Relaxed point defects in Ba4Ti3O10 (Fmm2)

Each is one defect in a periodic cell, named by the atoms that it adds and removes. Nearby atoms may have rearranged, and its site needn't be the most stable one. Unless it was free, the lattice is the bulk crystal's, which may come from another functional.

One interstitial Li atom (Ba20LiO50Ti15, charge +1), loosely relaxed in r2SCAN:
86
Lattice="8.5529 0 2.8616 -2.851 0 8.5847 -2.851 -14.5815 0" pbc="T T T"
O -1.442 -14.571 1.514
O -1.442 -10.593 1.502
O 1.462 -10.586 1.548
O 1.403 -3.993 1.527
O 1.476 -14.578 1.558
Ti -2.866 -10.551 2.79
Ti -0.008 -4.024 2.808
Ti 5.692 -4.023 2.811
Ti -0.01 -0.037 2.77
Ti 5.688 -0.044 2.848
O -2.872 -12.589 2.903
Ba 0.007 -12.613 2.871
Ba 5.72 -12.611 2.895
Ti 2.832 -10.553 2.86
Ba -0.011 -8.698 2.881
Ba 5.688 -8.673 2.89
O -0.002 -5.943 2.944
Ba 2.85 -5.893 2.885
O 5.697 -5.938 2.949
O 0.005 -1.978 2.939
Ba 2.845 -1.977 2.88
O 2.873 -12.581 2.978
O 2.832 -8.627 2.976
O 5.69 -1.983 2.97
O -1.416 -14.564 4.393
O 1.39 -14.562 4.419
O -1.413 -10.602 4.379
O 1.394 -10.597 4.408
O 4.294 -10.564 4.388
O -1.454 -3.996 4.389
O 1.446 -3.994 4.389
O 4.242 -3.993 4.394
O 7.15 -3.997 4.391
O 7.147 -0.019 4.398
Ba -3.079 -12.607 5.509
Ba 2.809 -12.612 5.734
Ti -0.04 -10.577 5.685
Ba -2.848 -8.699 5.733
Ba -0.009 -5.886 5.746
Ba 5.692 -5.895 5.739
Ti 2.837 -4.021 5.674
Ba -0.004 -1.986 5.733
Ba 5.683 -1.989 5.741
Ti 2.81 -0.016 5.668
O -0.025 -8.652 5.825
Ba 2.84 -8.681 5.753
O 5.714 -8.633 5.79
O -2.858 -5.945 5.806
O 2.838 -5.938 5.811
O 2.826 -1.964 5.823
O -0.066 -12.589 5.883
Li -1.445 -12.585 7.221
O -1.444 -10.657 7.247
O -4.243 -10.575 7.242
O 4.234 -10.557 7.23
O -1.382 -0.002 7.25
O 7.079 -0.029 7.238
O -1.441 -14.502 7.257
O 1.445 -10.576 7.278
O -1.4 -3.997 7.251
O 1.397 -3.995 7.252
O 4.298 -3.994 7.252
O 4.295 -0.004 7.292
Ti -2.876 -10.569 8.545
Ti 2.831 -10.525 8.547
Ti -0.006 -4.028 8.533
Ti 5.691 -4.027 8.533
Ti 5.685 -0.06 8.527
Ti -0.02 -0.022 8.522
O -2.796 -12.586 8.625
Ba -0.025 -8.7 8.633
O -2.83 -8.647 8.644
Ba -2.855 -5.888 8.61
Ba 2.838 -5.878 8.614
Ba -2.854 -1.995 8.596
Ba 2.836 -1.98 8.607
O 2.857 -12.594 8.679
O 2.85 -8.617 8.671
O -0.005 -5.942 8.665
O 0.016 -1.962 8.661
O 5.7 -1.991 8.677
Ba 0.223 -12.608 8.864
O 1.421 -10.557 10.135
O 1.444 -3.99 10.116
O 4.248 -3.994 10.117
O 4.269 -0.023 10.155

One interstitial Li atom (Ba20LiO50Ti15, atomic moments summing to 0.9 μB), loosely relaxed in r2SCAN:
86
Lattice="8.5529 0 2.8616 -2.851 0 8.5847 -2.851 -14.5815 0" pbc="T T T"
O -1.439 -14.578 1.51
O -1.428 -10.593 1.466
O 1.442 -10.589 1.502
O 1.404 -3.993 1.526
O 4.322 -0.002 1.559
Ti -0.012 -4.016 2.811
Ti 5.688 -4.012 2.814
Ti -0.016 -0.017 2.771
Ti 5.684 -0.019 2.845
O -2.877 -12.621 2.894
Ba -0.004 -12.583 2.892
Ba 5.726 -12.581 2.909
Ti -2.858 -10.53 2.869
Ti 2.836 -10.533 2.947
Ba -0.014 -8.721 2.907
Ba 5.706 -8.699 2.91
O 2.835 -8.612 2.944
Ba 2.848 -5.887 2.886
O 0.008 -1.992 2.939
Ba 2.842 -1.974 2.876
O 2.875 -12.614 2.965
O 0.003 -5.946 2.95
O 5.696 -5.942 2.954
O 5.691 -2 2.967
O -1.435 -10.597 4.341
O -1.412 -14.579 4.391
O 1.392 -14.574 4.412
O 1.41 -10.593 4.361
O 4.277 -10.566 4.351
O -1.45 -3.995 4.391
O 1.446 -3.994 4.394
O 4.244 -3.993 4.397
O 7.151 -3.998 4.394
O 7.147 -0.032 4.394
Ba -3.075 -12.586 5.515
Ba 2.8 -12.585 5.743
Ti 2.833 -4.015 5.678
Ba -0.011 -1.977 5.733
Ba 5.685 -1.982 5.745
Ti 2.809 -0.005 5.668
Ti -0.022 -10.57 5.768
Ba -2.847 -8.719 5.766
Ba 2.831 -8.706 5.786
O -0.03 -8.638 5.798
O 5.709 -8.614 5.764
O -2.857 -5.946 5.813
Ba -0.013 -5.895 5.754
O 2.841 -5.941 5.812
Ba 5.697 -5.894 5.75
O 2.828 -1.977 5.82
O -0.062 -12.61 5.865
Li -1.446 -12.596 7.222
O -1.437 -10.669 7.207
O -4.268 -10.579 7.193
O 1.424 -10.581 7.238
O 4.249 -10.561 7.186
O 7.081 -0.032 7.235
O -1.44 -14.517 7.252
O -1.401 -3.996 7.256
O 1.399 -3.994 7.253
O 4.298 -3.993 7.256
O -1.387 -0.01 7.25
O 4.292 -0.013 7.284
Ti -0.011 -4.024 8.536
Ti 5.688 -4.022 8.536
Ti -0.029 -0.01 8.522
Ti 5.674 -0.043 8.526
O -2.793 -12.608 8.611
Ti -2.857 -10.559 8.629
Ti 2.843 -10.501 8.629
Ba -0.018 -8.72 8.636
O -2.825 -8.631 8.622
O 2.854 -8.594 8.646
Ba -2.858 -5.897 8.613
Ba 2.841 -5.886 8.614
Ba -2.859 -1.986 8.597
Ba 2.834 -1.965 8.609
O 2.856 -12.621 8.664
O -0.003 -5.945 8.672
O 0.015 -1.974 8.661
O 5.699 -2 8.679
Ba 0.224 -12.578 8.868
O 1.443 -10.553 10.09
O 1.447 -3.991 10.116
O 4.249 -3.995 10.116
O 4.271 -0.025 10.145
